Relaxed surfaces of Hf3TaMn3Fe5 (P3m1)

Miller indices refer to the conventional cell with roughly a = 4.8 Å, c = 8.0 Å. A slab's termination, or an adsorbate's site, needn't be the most stable one. Unless it was free, the lattice is the bulk crystal's, which may come from another functional.

A (10-10) slab with S added as an adsorbate (20 Fe, 12 Hf, 12 Mn, 1 S and 4 Ta atoms, net moment 50.1 μB), relaxed in RPBE with the first 24 atoms held:
49
Lattice="4.9313 8.1024 0 -4.9313 8.1024 0 0 0 22.1673" pbc="T T F"
Hf 0 3.031 6.279
Hf 0 8.057 6.303
Fe -2.466 9.6 6.296
Fe 2.466 9.6 6.296
Hf 0 11.134 6.279
Hf 0 16.16 6.303
Mn -1.206 5.571 7.027
Mn 1.206 5.571 7.027
Mn -1.206 13.674 7.027
Mn 1.206 13.674 7.027
Fe -2.466 7.574 7.68
Fe 2.466 7.574 7.68
Fe -2.466 11.634 7.661
Fe 2.466 11.634 7.661
Fe -3.709 9.587 8.404
Fe -1.222 9.587 8.404
Fe 1.222 9.587 8.404
Fe 3.709 9.587 8.404
Hf 0 4.054 9.109
Mn -2.466 5.583 9.147
Mn 2.466 5.583 9.147
Ta 0 7.05 9.109
Hf 0 12.156 9.109
Ta 0 15.152 9.109
Fe -0.001 1.494 10.504
Hf -2.465 8.101 10.471
Hf 2.468 8.093 10.476
Fe 0.004 9.588 10.505
Hf -2.462 11.128 10.546
Hf 2.466 11.123 10.539
Mn -1.242 5.574 11.243
Mn 1.254 5.567 11.24
Mn 1.254 13.679 11.239
Mn -1.229 13.666 11.255
Fe 0 3.552 12.001
Fe -0.013 7.572 11.975
Fe -0.006 11.652 11.996
Fe 0.003 15.673 11.972
Fe -3.645 9.585 12.633
Fe -1.279 9.577 12.638
Fe 1.287 9.582 12.637
Fe 3.655 9.581 12.636
Ta 2.465 7.012 13.133
Ta -2.537 7.083 13.192
Hf -2.46 12.133 13.381
Hf 2.419 12.119 13.366
Mn 0.039 5.633 13.527
Mn -0.049 13.742 13.579
S -3.113 5.744 15.157

A (10-10) slab with S added as an adsorbate (20 Fe, 12 Hf, 12 Mn, 1 S and 4 Ta atoms, net moment 50.5 μB), relaxed in RPBE with the first 24 atoms held:
49
Lattice="4.9313 8.1024 0 -4.9313 8.1024 0 0 0 22.1673" pbc="T T F"
Mn 0 5.623 6.123
Mn 0 13.726 6.123
Hf -2.466 12.147 6.302
Hf 2.466 12.147 6.302
Ta -2.466 7.009 6.502
Ta 2.466 7.009 6.502
Fe -3.649 9.599 7.01
Fe -1.282 9.599 7.01
Fe 1.282 9.599 7.01
Fe 3.649 9.599 7.01
Fe 0 3.562 7.677
Fe 0 7.574 7.664
Fe 0 11.665 7.677
Fe 0 15.676 7.664
Mn -1.265 5.583 8.441
Mn 1.265 5.583 8.441
Mn -1.265 13.686 8.441
Mn 1.265 13.686 8.441
Fe 0 1.484 9.147
Hf -2.466 8.084 9.134
Hf 2.466 8.084 9.134
Fe 0 9.587 9.147
Hf -2.466 11.112 9.134
Hf 2.466 11.112 9.134
Hf -0.002 4.045 10.54
Mn -2.468 5.583 10.481
Mn 2.462 5.583 10.482
Ta 0.001 7.065 10.558
Hf 0 12.156 10.552
Ta -0.003 15.174 10.551
Fe -3.712 9.595 11.298
Fe -1.217 9.593 11.275
Fe 1.193 9.594 11.282
Fe 3.732 9.592 11.272
Fe -2.472 7.578 11.959
Fe 2.449 7.573 11.975
Fe -2.477 11.641 11.979
Fe 2.458 11.648 11.992
Mn -1.202 5.573 12.609
Mn 1.199 5.563 12.62
Mn -1.209 13.69 12.614
Mn 1.205 13.697 12.624
Fe 2.49 9.607 13.329
Hf -0.005 3.044 13.389
Hf -0.06 8.057 13.406
Hf -0.067 11.153 13.418
Hf -0.006 16.159 13.372
Fe -2.559 9.602 13.463
S -1.025 9.603 15.197

A (10-10) slab with S added as an adsorbate (20 Fe, 12 Hf, 12 Mn, 1 S and 4 Ta atoms, net moment 50.1 μB), relaxed in RPBE with the first 24 atoms held:
49
Lattice="4.9313 8.1024 0 -4.9313 8.1024 0 0 0 22.1673" pbc="T T F"
Hf 0 3.031 6.279
Hf 0 8.057 6.303
Fe -2.466 9.6 6.296
Fe 2.466 9.6 6.296
Hf 0 11.134 6.279
Hf 0 16.16 6.303
Mn -1.206 5.571 7.027
Mn 1.206 5.571 7.027
Mn -1.206 13.674 7.027
Mn 1.206 13.674 7.027
Fe -2.466 7.574 7.68
Fe 2.466 7.574 7.68
Fe -2.466 11.634 7.661
Fe 2.466 11.634 7.661
Fe -3.709 9.587 8.404
Fe -1.222 9.587 8.404
Fe 1.222 9.587 8.404
Fe 3.709 9.587 8.404
Hf 0 4.054 9.109
Mn -2.466 5.583 9.147
Mn 2.466 5.583 9.147
Ta 0 7.05 9.109
Hf 0 12.156 9.109
Ta 0 15.152 9.109
Fe 0.002 1.49 10.504
Hf -2.466 8.086 10.477
Hf 2.466 8.111 10.455
Fe -0.002 9.592 10.504
Hf -2.466 11.115 10.525
Hf 2.466 11.136 10.548
Mn 1.249 5.575 11.235
Mn -1.249 13.677 11.235
Mn -1.238 5.567 11.27
Mn 1.238 13.669 11.27
Fe -0.005 3.553 12.003
Fe 0.009 7.569 11.979
Fe 0.005 11.655 12.003
Fe -0.009 15.671 11.979
Fe -3.651 9.571 12.631
Fe -1.28 9.571 12.631
Fe 1.282 9.589 12.631
Fe 3.649 9.589 12.631
Ta -2.466 7.013 13.141
Ta 2.466 7.095 13.154
Hf -2.466 12.099 13.334
Hf 2.466 12.135 13.385
Mn -0.01 5.639 13.591
Mn 0.01 13.742 13.591
S 2.466 5.749 15.162

A (10-10) slab (20 Fe, 12 Hf, 12 Mn and 4 Ta atoms, net moment 50.5 μB), relaxed in RPBE with the first 24 atoms held:
48
Lattice="4.9313 8.1024 0 -4.9313 8.1024 0 0 0 22.1673" pbc="T T F"
Hf 0 3.031 6.279
Hf 0 8.057 6.303
Fe -2.466 9.6 6.296
Fe 2.466 9.6 6.296
Hf 0 11.134 6.279
Hf 0 16.16 6.303
Mn -1.206 5.571 7.027
Mn 1.206 5.571 7.027
Mn -1.206 13.674 7.027
Mn 1.206 13.674 7.027
Fe -2.466 7.574 7.68
Fe 2.466 7.574 7.68
Fe -2.466 11.634 7.661
Fe 2.466 11.634 7.661
Fe -3.709 9.587 8.404
Fe -1.222 9.587 8.404
Fe 1.222 9.587 8.404
Fe 3.709 9.587 8.404
Hf 0 4.054 9.109
Mn -2.466 5.583 9.147
Mn 2.466 5.583 9.147
Ta 0 7.05 9.109
Hf 0 12.156 9.109
Ta 0 15.152 9.109
Fe 0 1.489 10.507
Hf -2.466 8.099 10.475
Hf 2.466 8.098 10.477
Fe 0 9.592 10.507
Hf -2.465 11.126 10.546
Hf 2.466 11.125 10.545
Mn -1.246 5.566 11.228
Mn 1.248 5.566 11.23
Mn -1.245 13.668 11.229
Mn 1.247 13.668 11.229
Fe 0.001 3.551 12.001
Fe 0 7.57 11.986
Fe 0.001 11.652 11.999
Fe 0 15.672 11.986
Fe -3.647 9.588 12.644
Fe -1.284 9.587 12.645
Fe 1.285 9.587 12.645
Fe 3.649 9.588 12.646
Ta -2.467 7.012 13.129
Ta 2.465 7.012 13.132
Hf -2.466 12.147 13.371
Hf 2.465 12.149 13.37
Mn 0 5.628 13.547
Mn 0 13.73 13.546
